Relaxed structures from a DFT study of these cases:
- H2 adsorbed on amorphous Ta2O5 with 4.7 OH per nm², carrying the product of Mo(CO)6 → Mo(CO)5* + CO
- the reaction Mo(CO)5* + H2 → Mo(CO)5(H2) (which leaves the surface) on amorphous Ta2O5 with 4.7 OH per nm², carrying the product of Mo(CO)6 → Mo(CO)5* + CO
- the reaction Mo(CO)5* + H2 → Mo(CO)4(H2)* + CO on amorphous Ta2O5 with 4.7 OH per nm², carrying the product of Mo(CO)6 → Mo(CO)5* + CO

They can include metastable forms and reference structures, such as a clean host or a free molecule. Learned potentials proposed many of the starting structures, and made any amorphous part.

A slab (C5H12MoO71Ta24), relaxed in r2SCAN+rVV10 with the first 49 atoms held:
113
Lattice="11.1278 0 0 -0.443 11.4116 0 0 0 30" pbc="T T F"
H 3.724 9.519 6
H 2.882 7.387 6.176
O 2.842 9.295 6.318
O 2.924 6.495 6.567
H 0.595 9.244 6.573
H 1.854 0.684 7.546
O 0.745 9.534 7.479
H 6.773 5.905 7.679
O 9.882 7.999 7.74
O 7.698 6.181 7.752
O 4.599 10.292 7.785
O 2.536 0.328 8.125
O 4.84 5.154 8.054
Ta 2.679 9.712 8.248
Ta 3.183 6.081 8.387
O 7.596 0.341 8.471
O 9.711 10.951 8.577
H 5.228 4.592 8.747
O 1.61 5.16 8.701
O 10.525 2.332 8.774
O 10.202 5.142 8.752
Ta 9.133 6.652 8.841
O 3.209 7.957 8.753
Ta 5.841 0.005 9.033
O 1.934 2.64 8.963
Ta 10.502 9.309 9.037
O 4.866 1.625 9.154
Ta 9.224 1.087 9.33
Ta 0.372 3.85 9.551
O 7.918 2.576 9.663
O 1.227 9.526 9.707
Ta 3.028 1.444 9.814
O 8.508 8.423 9.819
O 3.427 10.754 9.916
O -0.254 7.551 10.128
O 3.652 5.792 10.381
O 8.093 5.994 10.474
O 5.946 4.169 10.618
O 5.814 10.594 10.649
Ta 7.89 4.029 10.814
O 9.86 3.814 10.904
O 9.649 0.663 11.041
O 5.704 8.032 10.97
O 10.435 9.963 11.014
O 1.763 1.004 11.234
O 3.557 2.826 11.165
O 1.224 3.877 11.188
Ta 7.494 7.897 11.373
O 2.809 8.551 11.393
Ta 4.327 4.616 11.554
Ta 0.806 8.433 11.552
Ta 4.367 9.53 11.611
Ta 0.231 0.002 12.216
O 1.254 6.764 12.446
O -0.051 2.042 12.543
O 7.725 9.403 12.462
O 8.014 3.521 12.594
O 3.724 11.159 12.573
Ta 1.959 2.695 12.709
O 10.224 8.088 12.727
O 0.991 9.977 12.718
O 5.374 5.538 12.867
Ta 10.035 3.589 12.983
O 2.932 4.578 12.965
O 10.007 5.428 12.988
O 7.709 6.819 12.988
O 4.846 8.986 13.345
O 1.593 0.858 13.713
O 3.551 2.253 13.701
O 9.716 11.112 13.698
O 0.811 3.9 13.864
Ta 1.705 5.789 14.016
Ta 3.423 0.348 14.148
Ta 9.657 7.005 14.095
Ta 8.221 10.139 14.161
O 6.733 11.268 14.238
Ta 6.498 5.942 14.313
O 3.071 7.099 14.265
O 9.419 3.177 14.765
O 0.153 6.652 14.937
O 8.663 8.465 14.973
O 2.911 10.002 15.008
O 8.336 5.674 15.118
Ta 4.032 8.486 15.089
O 6.288 4.28 15.226
O 5.672 7.216 15.291
O 4.883 0.751 15.417
Ta 8.02 3.766 15.873
O 2.309 5.264 15.891
Ta 6.56 0.316 16.067
O 5.438 9.66 16.123
O 7.402 2.004 16.191
O 8.026 10.726 16.178
O 2.336 1.079 16.298
H 2.688 6.073 16.291
H 6.103 9.062 16.484
C 2.375 2.16 16.72
O 3.353 7.776 16.79
H 8.431 10.281 16.926
O 8.496 4.304 17.584
H 3.184 8.231 17.616
Mo 2.427 3.901 17.705
C 4.487 3.887 17.732
O 6.353 0.171 17.959
O 5.592 3.748 17.994
C 0.523 3.566 18.242
H 9.119 3.914 18.215
H 5.545 10.906 18.529
O 10.685 3.212 18.779
C 2.423 5.608 18.882
C 2.714 2.824 19.314
O 2.41 6.493 19.604
O 2.884 2.182 20.256

A slab (C5H14MoO71Ta24), relaxed in r2SCAN+rVV10 with the first 49 atoms held:
115
Lattice="11.1278 0 0 -0.443 11.4116 0 0 0 30" pbc="T T F"
H 3.724 9.519 6
H 2.882 7.387 6.176
O 2.842 9.295 6.318
O 2.924 6.495 6.567
H 0.595 9.244 6.573
H 1.854 0.684 7.546
O 0.745 9.534 7.479
H 6.773 5.905 7.679
O 9.882 7.999 7.74
O 7.698 6.181 7.752
O 4.599 10.292 7.785
O 2.536 0.328 8.125
O 4.84 5.154 8.054
Ta 2.679 9.712 8.248
Ta 3.183 6.081 8.387
O 7.596 0.341 8.471
O 9.711 10.951 8.577
H 5.228 4.592 8.747
O 1.61 5.16 8.701
O 10.525 2.332 8.774
O 10.202 5.142 8.752
Ta 9.133 6.652 8.841
O 3.209 7.957 8.753
Ta 5.841 0.005 9.033
O 1.934 2.64 8.963
Ta 10.502 9.309 9.037
O 4.866 1.625 9.154
Ta 9.224 1.087 9.33
Ta 0.372 3.85 9.551
O 7.918 2.576 9.663
O 1.227 9.526 9.707
Ta 3.028 1.444 9.814
O 8.508 8.423 9.819
O 3.427 10.754 9.916
O -0.254 7.551 10.128
O 3.652 5.792 10.381
O 8.093 5.994 10.474
O 5.946 4.169 10.618
O 5.814 10.594 10.649
Ta 7.89 4.029 10.814
O 9.86 3.814 10.904
O 9.649 0.663 11.041
O 5.704 8.032 10.97
O 10.435 9.963 11.014
O 1.763 1.004 11.234
O 3.557 2.826 11.165
O 1.224 3.877 11.188
Ta 7.494 7.897 11.373
O 2.809 8.551 11.393
Ta 4.325 4.607 11.548
Ta 0.805 8.44 11.548
Ta 4.365 9.539 11.609
Ta 0.237 0.007 12.21
O 1.246 6.76 12.425
O 7.726 9.396 12.468
O -0.063 2.044 12.554
O 7.997 3.514 12.589
O 3.719 11.161 12.567
Ta 1.946 2.703 12.715
O 10.227 8.085 12.736
O 0.997 9.982 12.711
O 5.38 5.491 12.885
Ta 10.007 3.58 13.01
O 2.925 4.586 12.956
O 9.985 5.421 12.992
O 7.701 6.815 12.997
O 4.873 9.009 13.346
O 1.593 0.866 13.718
O 3.546 2.263 13.695
O 9.747 11.096 13.703
O 0.804 3.907 13.869
Ta 1.705 5.8 13.993
Ta 9.655 6.998 14.099
Ta 3.428 0.357 14.15
Ta 8.25 10.137 14.163
O 6.804 11.334 14.215
Ta 6.513 5.917 14.312
O 3.049 7.135 14.251
O 9.377 3.205 14.776
O 0.152 6.633 14.938
O 8.675 8.458 14.982
O 2.913 10 14.99
Ta 4.048 8.494 15.073
O 6.307 4.228 15.241
O 8.331 5.674 15.155
O 5.652 7.174 15.272
O 4.922 0.757 15.372
O 2.36 5.27 15.844
Ta 7.988 3.767 15.949
Ta 6.587 0.296 16.034
O 5.458 9.695 16.093
O 8.075 10.735 16.158
O 2.461 1.046 16.302
O 7.375 2.007 16.297
H 2.785 6.046 16.255
C 2.452 2.139 16.704
O 3.444 7.822 16.815
H 5.825 9.228 16.852
H 8.369 10.182 16.888
O 10.349 2.759 17.333
C 0.238 3.298 17.373
H 7.565 7.89 17.364
Mo 2.165 3.884 17.607
H 3.099 8.327 17.554
O 8.232 4.403 17.708
O 6.439 0.005 17.947
C 4.165 4.135 17.981
H 7.393 8.064 18.069
O 5.273 4.189 18.281
H 7.496 4.692 18.258
H 6.846 0.6 18.581
C 1.598 5.567 18.698
C 2.11 2.854 19.279
O 1.246 6.435 19.351
O 2.081 2.25 20.261

A slab (C5H14MoO71Ta24), relaxed in r2SCAN+rVV10 with the first 49 atoms held:
115
Lattice="11.1278 0 0 -0.443 11.4116 0 0 0 30" pbc="T T F"
H 3.724 9.519 6
H 2.882 7.387 6.176
O 2.842 9.295 6.318
O 2.924 6.495 6.567
H 0.595 9.244 6.573
H 1.854 0.684 7.546
O 0.745 9.534 7.479
H 6.773 5.905 7.679
O 9.882 7.999 7.74
O 7.698 6.181 7.752
O 4.599 10.292 7.785
O 2.536 0.328 8.125
O 4.84 5.154 8.054
Ta 2.679 9.712 8.248
Ta 3.183 6.081 8.387
O 7.596 0.341 8.471
O 9.711 10.951 8.577
H 5.228 4.592 8.747
O 1.61 5.16 8.701
O 10.525 2.332 8.774
O 10.202 5.142 8.752
Ta 9.133 6.652 8.841
O 3.209 7.957 8.753
Ta 5.841 0.005 9.033
O 1.934 2.64 8.963
Ta 10.502 9.309 9.037
O 4.866 1.625 9.154
Ta 9.224 1.087 9.33
Ta 0.372 3.85 9.551
O 7.918 2.576 9.663
O 1.227 9.526 9.707
Ta 3.028 1.444 9.814
O 8.508 8.423 9.819
O 3.427 10.754 9.916
O -0.254 7.551 10.128
O 3.652 5.792 10.381
O 8.093 5.994 10.474
O 5.946 4.169 10.618
O 5.814 10.594 10.649
Ta 7.89 4.029 10.814
O 9.86 3.814 10.904
O 9.649 0.663 11.041
O 5.704 8.032 10.97
O 10.435 9.963 11.014
O 1.763 1.004 11.234
O 3.557 2.826 11.165
O 1.224 3.877 11.188
Ta 7.494 7.897 11.373
O 2.809 8.551 11.393
Ta 0.806 8.439 11.546
Ta 4.328 4.61 11.55
Ta 4.366 9.533 11.609
Ta 0.237 0.004 12.213
O 1.24 6.758 12.416
O 7.724 9.404 12.464
O -0.056 2.042 12.555
O 8.001 3.515 12.587
O 3.724 11.157 12.576
Ta 1.951 2.701 12.715
O 10.22 8.089 12.731
O 0.994 9.978 12.718
O 5.381 5.494 12.89
Ta 10.016 3.585 13
O 2.927 4.582 12.956
O 9.986 5.426 12.997
O 7.697 6.821 13
O 4.855 8.983 13.337
O 1.603 0.862 13.717
O 3.553 2.262 13.703
O 9.738 11.102 13.702
O 0.806 3.908 13.863
Ta 1.709 5.805 13.988
Ta 9.654 7.007 14.099
Ta 3.44 0.362 14.155
O 3.061 7.122 14.235
Ta 8.235 10.145 14.158
O 6.789 11.328 14.234
Ta 6.508 5.918 14.324
O 9.379 3.199 14.761
O 0.157 6.65 14.933
O 8.663 8.469 14.98
O 2.937 10.004 15.016
O 8.339 5.68 15.149
Ta 4.049 8.488 15.084
O 6.315 4.247 15.255
O 5.648 7.173 15.299
O 4.934 0.758 15.387
O 2.348 5.256 15.84
Ta 8.02 3.784 15.95
Ta 6.598 0.328 16.066
O 5.506 9.658 16.051
O 8.062 10.746 16.175
O 2.448 1.012 16.303
O 7.409 2.028 16.3
H 2.777 6.028 16.257
H 6.148 9.059 16.45
C 2.405 2.11 16.69
O 3.388 7.803 16.804
H 8.453 10.285 16.92
O 10.303 2.695 17.36
C 0.192 3.251 17.359
H 2.884 8.285 17.462
Mo 2.09 3.853 17.58
O 8.249 4.48 17.679
O 6.342 0.098 17.95
C 4.121 4.045 17.976
O 5.221 4.015 18.279
H 8.682 4.088 18.442
H 5.507 10.781 18.431
C 1.518 5.538 18.668
C 2.002 2.821 19.247
O 1.15 6.405 19.313
O 1.943 2.212 20.225
H 10.001 3.648 20.171
H 9.848 4.372 20.249

A slab (C5H12MoO71Ta24), relaxed in r2SCAN+rVV10 with the first 49 atoms held:
113
Lattice="11.1278 0 0 -0.443 11.4116 0 0 0 30" pbc="T T F"
H 3.724 9.519 6
H 2.882 7.387 6.176
O 2.842 9.295 6.318
O 2.924 6.495 6.567
H 0.595 9.244 6.573
H 1.854 0.684 7.546
O 0.745 9.534 7.479
H 6.773 5.905 7.679
O 9.882 7.999 7.74
O 7.698 6.181 7.752
O 4.599 10.292 7.785
O 2.536 0.328 8.125
O 4.84 5.154 8.054
Ta 2.679 9.712 8.248
Ta 3.183 6.081 8.387
O 7.596 0.341 8.471
O 9.711 10.951 8.577
H 5.228 4.592 8.747
O 1.61 5.16 8.701
O 10.525 2.332 8.774
O 10.202 5.142 8.752
Ta 9.133 6.652 8.841
O 3.209 7.957 8.753
Ta 5.841 0.005 9.033
O 1.934 2.64 8.963
Ta 10.502 9.309 9.037
O 4.866 1.625 9.154
Ta 9.224 1.087 9.33
Ta 0.372 3.85 9.551
O 7.918 2.576 9.663
O 1.227 9.526 9.707
Ta 3.028 1.444 9.814
O 8.508 8.423 9.819
O 3.427 10.754 9.916
O -0.254 7.551 10.128
O 3.652 5.792 10.381
O 8.093 5.994 10.474
O 5.946 4.169 10.618
O 5.814 10.594 10.649
Ta 7.89 4.029 10.814
O 9.86 3.814 10.904
O 9.649 0.663 11.041
O 5.704 8.032 10.97
O 10.435 9.963 11.014
O 1.763 1.004 11.234
O 3.557 2.826 11.165
O 1.224 3.877 11.188
Ta 7.494 7.897 11.373
O 2.809 8.551 11.393
Ta 4.329 4.606 11.546
Ta 0.805 8.44 11.547
Ta 4.365 9.54 11.605
Ta 0.236 0.008 12.211
O 1.249 6.751 12.417
O 7.728 9.393 12.473
O -0.066 2.043 12.561
O 7.982 3.511 12.58
O 3.728 11.168 12.566
Ta 1.937 2.71 12.714
O 10.243 8.076 12.745
O 0.996 9.981 12.71
O 5.386 5.49 12.884
Ta 9.987 3.569 13.027
O 2.923 4.59 12.951
O 9.973 5.412 13.005
O 7.71 6.816 13.005
O 4.879 9.016 13.344
O 1.595 0.86 13.712
O 3.536 2.272 13.702
O 9.737 11.094 13.699
O 0.8 3.909 13.874
Ta 1.715 5.807 13.984
Ta 3.432 0.365 14.144
Ta 9.66 6.992 14.106
Ta 8.241 10.139 14.171
O 6.778 11.328 14.217
Ta 6.525 5.9 14.313
O 3.028 7.166 14.26
O 9.316 3.181 14.753
O 0.159 6.606 14.95
O 8.688 8.467 14.982
O 2.928 10.013 14.995
Ta 4.067 8.505 15.073
O 6.334 4.199 15.209
O 8.349 5.676 15.186
O 5.634 7.147 15.259
O 4.899 0.795 15.398
O 2.454 5.239 15.814
Ta 6.582 0.327 16.027
Ta 7.988 3.794 16.013
O 5.492 9.707 16.075
H 2.93 5.99 16.205
O 8.086 10.767 16.155
O 2.318 1.029 16.308
O 7.4 2.014 16.348
C 2.214 2.128 16.664
O 3.498 7.867 16.837
H 5.689 9.335 16.943
H 8.363 10.211 16.887
O 10.068 3.477 17.246
C 0.08 3.735 17.271
Mo 2.026 3.909 17.548
H 3.037 8.353 17.523
O 7.745 4.54 17.737
O 5.963 11.381 17.934
C 4.049 3.661 18.018
O 5.079 3.32 18.368
H 8.36 4.7 18.453
H 6.682 0.642 18.563
C 1.794 5.656 18.659
C 1.692 2.894 19.201
O 1.623 6.562 19.332
O 1.476 2.305 20.168

A slab (C4H14MoO70Ta24), relaxed in r2SCAN+rVV10 with the first 49 atoms held:
113
Lattice="11.1278 0 0 -0.443 11.4116 0 0 0 30" pbc="T T F"
H 3.724 9.519 6
H 2.882 7.387 6.176
O 2.842 9.295 6.318
O 2.924 6.495 6.567
H 0.595 9.244 6.573
H 1.854 0.684 7.546
O 0.745 9.534 7.479
H 6.773 5.905 7.679
O 9.882 7.999 7.74
O 7.698 6.181 7.752
O 4.599 10.292 7.785
O 2.536 0.328 8.125
O 4.84 5.154 8.054
Ta 2.679 9.712 8.248
Ta 3.183 6.081 8.387
O 7.596 0.341 8.471
O 9.711 10.951 8.577
H 5.228 4.592 8.747
O 1.61 5.16 8.701
O 10.525 2.332 8.774
O 10.202 5.142 8.752
Ta 9.133 6.652 8.841
O 3.209 7.957 8.753
Ta 5.841 0.005 9.033
O 1.934 2.64 8.963
Ta 10.502 9.309 9.037
O 4.866 1.625 9.154
Ta 9.224 1.087 9.33
Ta 0.372 3.85 9.551
O 7.918 2.576 9.663
O 1.227 9.526 9.707
Ta 3.028 1.444 9.814
O 8.508 8.423 9.819
O 3.427 10.754 9.916
O -0.254 7.551 10.128
O 3.652 5.792 10.381
O 8.093 5.994 10.474
O 5.946 4.169 10.618
O 5.814 10.594 10.649
Ta 7.89 4.029 10.814
O 9.86 3.814 10.904
O 9.649 0.663 11.041
O 5.704 8.032 10.97
O 10.435 9.963 11.014
O 1.763 1.004 11.234
O 3.557 2.826 11.165
O 1.224 3.877 11.188
Ta 7.494 7.897 11.373
O 2.809 8.551 11.393
Ta 4.331 4.607 11.547
Ta 0.803 8.443 11.544
Ta 4.365 9.541 11.602
Ta 0.235 0.009 12.212
O 1.237 6.745 12.398
O 7.726 9.395 12.47
O -0.065 2.042 12.561
O 7.979 3.505 12.578
O 3.727 11.167 12.569
Ta 1.935 2.711 12.714
O 10.235 8.074 12.74
O 0.994 9.98 12.713
O 5.388 5.49 12.884
Ta 9.979 3.562 13.035
O 2.926 4.59 12.954
O 9.961 5.406 13.017
O 7.705 6.816 13.01
O 4.885 9.02 13.341
O 1.596 0.859 13.714
O 3.537 2.271 13.701
O 9.736 11.095 13.699
O 0.801 3.913 13.87
Ta 1.71 5.814 13.967
Ta 3.432 0.367 14.146
Ta 9.656 6.992 14.105
O 3.024 7.181 14.216
Ta 8.24 10.139 14.168
O 6.775 11.326 14.218
Ta 6.524 5.895 14.319
O 9.313 3.164 14.752
O 0.162 6.621 14.939
O 8.682 8.467 14.98
O 2.923 10.013 14.997
Ta 4.062 8.502 15.057
O 6.346 4.185 15.191
O 8.346 5.679 15.207
O 5.617 7.133 15.265
O 4.893 0.788 15.41
O 2.443 5.302 15.813
Ta 6.581 0.319 16.029
Ta 7.993 3.793 16.03
O 5.476 9.7 16.08
H 2.85 6.093 16.216
O 8.083 10.756 16.155
O 2.298 1.103 16.32
O 7.405 2.003 16.339
C 2.18 2.208 16.649
O 3.457 7.837 16.813
H 5.684 9.321 16.942
H 8.354 10.185 16.878
O 9.994 3.708 17.214
C 0.043 3.827 17.277
H 2.93 8.336 17.441
H 3.994 3.895 17.467
Mo 1.918 4.004 17.507
O 7.589 4.484 17.759
O 5.982 11.375 17.938
H 3.892 4.468 17.983
H 8.187 4.68 18.482
H 6.807 0.575 18.572
C 1.539 5.691 18.634
C 1.724 2.966 19.167
O 1.246 6.555 19.325
O 1.594 2.361 20.141

A slab (C4H14MoO70Ta24), relaxed in r2SCAN+rVV10 with the first 49 atoms held:
113
Lattice="11.1278 0 0 -0.443 11.4116 0 0 0 30" pbc="T T F"
H 3.724 9.519 6
H 2.882 7.387 6.176
O 2.842 9.295 6.318
O 2.924 6.495 6.567
H 0.595 9.244 6.573
H 1.854 0.684 7.546
O 0.745 9.534 7.479
H 6.773 5.905 7.679
O 9.882 7.999 7.74
O 7.698 6.181 7.752
O 4.599 10.292 7.785
O 2.536 0.328 8.125
O 4.84 5.154 8.054
Ta 2.679 9.712 8.248
Ta 3.183 6.081 8.387
O 7.596 0.341 8.471
O 9.711 10.951 8.577
H 5.228 4.592 8.747
O 1.61 5.16 8.701
O 10.525 2.332 8.774
O 10.202 5.142 8.752
Ta 9.133 6.652 8.841
O 3.209 7.957 8.753
Ta 5.841 0.005 9.033
O 1.934 2.64 8.963
Ta 10.502 9.309 9.037
O 4.866 1.625 9.154
Ta 9.224 1.087 9.33
Ta 0.372 3.85 9.551
O 7.918 2.576 9.663
O 1.227 9.526 9.707
Ta 3.028 1.444 9.814
O 8.508 8.423 9.819
O 3.427 10.754 9.916
O -0.254 7.551 10.128
O 3.652 5.792 10.381
O 8.093 5.994 10.474
O 5.946 4.169 10.618
O 5.814 10.594 10.649
Ta 7.89 4.029 10.814
O 9.86 3.814 10.904
O 9.649 0.663 11.041
O 5.704 8.032 10.97
O 10.435 9.963 11.014
O 1.763 1.004 11.234
O 3.557 2.826 11.165
O 1.224 3.877 11.188
Ta 7.494 7.897 11.373
O 2.809 8.551 11.393
Ta 4.331 4.607 11.547
Ta 0.803 8.443 11.544
Ta 4.365 9.541 11.601
Ta 0.235 0.009 12.212
O 1.237 6.744 12.397
O 7.726 9.395 12.47
O -0.065 2.042 12.562
O 7.978 3.504 12.577
O 3.727 11.168 12.568
Ta 1.935 2.712 12.714
O 10.236 8.074 12.741
O 0.994 9.98 12.713
O 5.388 5.492 12.883
Ta 9.979 3.561 13.035
O 2.926 4.59 12.953
O 9.96 5.406 13.018
O 7.705 6.816 13.01
O 4.885 9.021 13.341
O 1.596 0.859 13.716
O 3.537 2.272 13.701
O 9.735 11.095 13.699
O 0.801 3.913 13.87
Ta 1.71 5.814 13.967
Ta 3.433 0.367 14.145
Ta 9.656 6.992 14.106
O 3.022 7.183 14.217
Ta 8.239 10.139 14.169
O 6.774 11.326 14.217
Ta 6.523 5.895 14.319
O 9.312 3.164 14.752
O 0.162 6.62 14.94
O 8.682 8.467 14.98
O 2.922 10.014 14.998
Ta 4.062 8.503 15.057
O 6.345 4.185 15.188
O 8.344 5.68 15.207
O 5.614 7.133 15.266
O 4.892 0.789 15.41
O 2.446 5.302 15.812
Ta 6.58 0.319 16.028
Ta 7.991 3.794 16.03
O 5.477 9.7 16.079
H 2.856 6.092 16.213
O 8.083 10.757 16.154
O 2.297 1.114 16.327
O 7.404 2.003 16.339
C 2.177 2.219 16.658
O 3.458 7.841 16.815
H 5.676 9.327 16.946
H 8.353 10.187 16.878
O 9.985 3.713 17.213
C 0.034 3.833 17.275
H 2.917 8.337 17.434
H 3.984 3.915 17.502
Mo 1.906 4.017 17.512
O 7.581 4.486 17.757
O 5.981 11.374 17.937
H 3.873 4.493 18.009
H 8.176 4.684 18.481
H 6.803 0.576 18.571
C 1.507 5.717 18.612
C 1.701 2.993 19.18
O 1.199 6.592 19.281
O 1.565 2.397 20.158

A slab (C5H14MoO71Ta24), relaxed in r2SCAN+rVV10 with the first 49 atoms held:
115
Lattice="11.1278 0 0 -0.443 11.4116 0 0 0 30" pbc="T T F"
H 3.724 9.519 6
H 2.882 7.387 6.176
O 2.842 9.295 6.318
O 2.924 6.495 6.567
H 0.595 9.244 6.573
H 1.854 0.684 7.546
O 0.745 9.534 7.479
H 6.773 5.905 7.679
O 9.882 7.999 7.74
O 7.698 6.181 7.752
O 4.599 10.292 7.785
O 2.536 0.328 8.125
O 4.84 5.154 8.054
Ta 2.679 9.712 8.248
Ta 3.183 6.081 8.387
O 7.596 0.341 8.471
O 9.711 10.951 8.577
H 5.228 4.592 8.747
O 1.61 5.16 8.701
O 10.525 2.332 8.774
O 10.202 5.142 8.752
Ta 9.133 6.652 8.841
O 3.209 7.957 8.753
Ta 5.841 0.005 9.033
O 1.934 2.64 8.963
Ta 10.502 9.309 9.037
O 4.866 1.625 9.154
Ta 9.224 1.087 9.33
Ta 0.372 3.85 9.551
O 7.918 2.576 9.663
O 1.227 9.526 9.707
Ta 3.028 1.444 9.814
O 8.508 8.423 9.819
O 3.427 10.754 9.916
O -0.254 7.551 10.128
O 3.652 5.792 10.381
O 8.093 5.994 10.474
O 5.946 4.169 10.618
O 5.814 10.594 10.649
Ta 7.89 4.029 10.814
O 9.86 3.814 10.904
O 9.649 0.663 11.041
O 5.704 8.032 10.97
O 10.435 9.963 11.014
O 1.763 1.004 11.234
O 3.557 2.826 11.165
O 1.224 3.877 11.188
Ta 7.494 7.897 11.373
O 2.809 8.551 11.393
Ta 4.327 4.611 11.548
Ta 0.822 8.427 11.542
Ta 4.37 9.532 11.623
Ta -0.203 11.405 12.213
O 1.238 6.728 12.367
O -0.062 2.031 12.543
O 7.741 9.399 12.466
O 8.003 3.519 12.591
O 3.731 11.202 12.556
Ta 1.939 2.708 12.711
O 1.006 9.982 12.712
O 10.263 8.099 12.771
O 2.926 4.6 12.947
O 5.379 5.516 12.884
Ta 10.039 3.591 12.978
O 9.958 5.438 12.988
O 7.72 6.831 13.006
O 4.841 9.01 13.343
O 1.602 0.871 13.718
O 3.527 2.305 13.741
O 9.73 11.1 13.705
O 0.778 3.92 13.813
Ta 1.747 5.845 13.992
Ta 3.443 0.382 14.132
Ta 9.679 6.999 14.104
O 3.001 7.247 14.192
Ta 8.235 10.133 14.168
O 6.753 11.279 14.24
Ta 6.498 5.959 14.315
O 9.412 3.183 14.764
O 0.183 6.584 14.956
O 8.676 8.458 14.984
O 2.904 10.074 15.042
Ta 3.999 8.54 15.136
O 8.338 5.677 15.163
O 6.272 4.299 15.27
O 5.648 7.236 15.251
O 4.909 0.787 15.399
H 3.252 4.534 15.675
O 2.498 5.133 15.698
Ta 8.013 3.78 15.87
Ta 6.57 0.327 16.061
O 5.448 9.691 16.125
O 7.382 2.042 16.235
O 8.037 10.749 16.178
O 2.364 1.05 16.361
H 6.089 9.09 16.524
H 3.09 6.864 16.806
O 3.394 7.785 16.779
H 0.865 4.27 16.896
H 8.47 10.376 16.95
C 1.931 1.814 17.106
H 0.12 4.149 17.159
O 8.534 4.242 17.628
O 6.343 0.177 17.958
O 9.689 1.168 18.392
C 10.588 1.879 18.394
H 8.314 3.74 18.418
Mo 1.116 3.062 18.458
C 2.853 4.166 18.547
H 5.49 10.884 18.462
O 3.843 4.732 18.61
C 0.184 4.298 19.825
C 1.817 1.922 19.924
O 10.772 4.949 20.592
O 2.229 1.259 20.766

A slab (C5H14MoO71Ta24), relaxed in r2SCAN+rVV10 with the first 49 atoms held:
115
Lattice="11.1278 0 0 -0.443 11.4116 0 0 0 30" pbc="T T F"
H 3.724 9.519 6
H 2.882 7.387 6.176
O 2.842 9.295 6.318
O 2.924 6.495 6.567
H 0.595 9.244 6.573
H 1.854 0.684 7.546
O 0.745 9.534 7.479
H 6.773 5.905 7.679
O 9.882 7.999 7.74
O 7.698 6.181 7.752
O 4.599 10.292 7.785
O 2.536 0.328 8.125
O 4.84 5.154 8.054
Ta 2.679 9.712 8.248
Ta 3.183 6.081 8.387
O 7.596 0.341 8.471
O 9.711 10.951 8.577
H 5.228 4.592 8.747
O 1.61 5.16 8.701
O 10.525 2.332 8.774
O 10.202 5.142 8.752
Ta 9.133 6.652 8.841
O 3.209 7.957 8.753
Ta 5.841 0.005 9.033
O 1.934 2.64 8.963
Ta 10.502 9.309 9.037
O 4.866 1.625 9.154
Ta 9.224 1.087 9.33
Ta 0.372 3.85 9.551
O 7.918 2.576 9.663
O 1.227 9.526 9.707
Ta 3.028 1.444 9.814
O 8.508 8.423 9.819
O 3.427 10.754 9.916
O -0.254 7.551 10.128
O 3.652 5.792 10.381
O 8.093 5.994 10.474
O 5.946 4.169 10.618
O 5.814 10.594 10.649
Ta 7.89 4.029 10.814
O 9.86 3.814 10.904
O 9.649 0.663 11.041
O 5.704 8.032 10.97
O 10.435 9.963 11.014
O 1.763 1.004 11.234
O 3.557 2.826 11.165
O 1.224 3.877 11.188
Ta 7.494 7.897 11.373
O 2.809 8.551 11.393
Ta 0.806 8.439 11.546
Ta 4.328 4.61 11.55
Ta 4.366 9.533 11.609
Ta 0.237 0.004 12.213
O 1.241 6.759 12.418
O 7.724 9.403 12.465
O -0.056 2.042 12.554
O 8.002 3.516 12.588
O 3.724 11.156 12.576
Ta 1.951 2.7 12.714
O 10.221 8.088 12.731
O 0.994 9.978 12.718
O 5.38 5.497 12.888
Ta 10.017 3.585 12.999
O 2.927 4.581 12.956
O 9.988 5.426 12.997
O 7.698 6.82 12.999
O 4.855 8.983 13.337
O 1.601 0.861 13.715
O 3.551 2.261 13.703
O 9.736 11.103 13.702
O 0.806 3.907 13.863
Ta 1.709 5.804 13.989
Ta 9.655 7.007 14.099
Ta 3.437 0.359 14.155
O 3.063 7.119 14.237
Ta 8.234 10.145 14.159
O 6.785 11.323 14.235
Ta 6.508 5.919 14.323
O 9.382 3.199 14.763
O 0.157 6.65 14.933
O 8.663 8.468 14.98
O 2.936 10.002 15.015
O 8.339 5.68 15.148
Ta 4.048 8.486 15.083
O 6.313 4.248 15.252
O 5.651 7.176 15.298
O 4.932 0.758 15.386
O 2.344 5.255 15.842
Ta 8.02 3.784 15.945
Ta 6.595 0.327 16.067
O 5.5 9.659 16.057
O 8.058 10.744 16.177
O 2.444 1.004 16.296
O 7.409 2.027 16.296
H 2.768 6.029 16.26
H 6.144 9.061 16.455
C 2.409 2.104 16.682
O 3.384 7.799 16.802
H 8.452 10.285 16.922
O 10.322 2.681 17.376
C 0.207 3.242 17.37
H 2.905 8.289 17.474
Mo 2.109 3.844 17.578
O 8.263 4.474 17.675
O 6.336 0.106 17.951
C 4.142 4.025 17.954
O 5.243 3.98 18.252
H 8.691 4.07 18.435
H 5.496 10.795 18.437
C 1.552 5.522 18.687
C 2.044 2.801 19.238
O 1.195 6.38 19.349
O 2.003 2.186 20.214
H 9.994 3.639 20.196
H 9.899 4.376 20.23
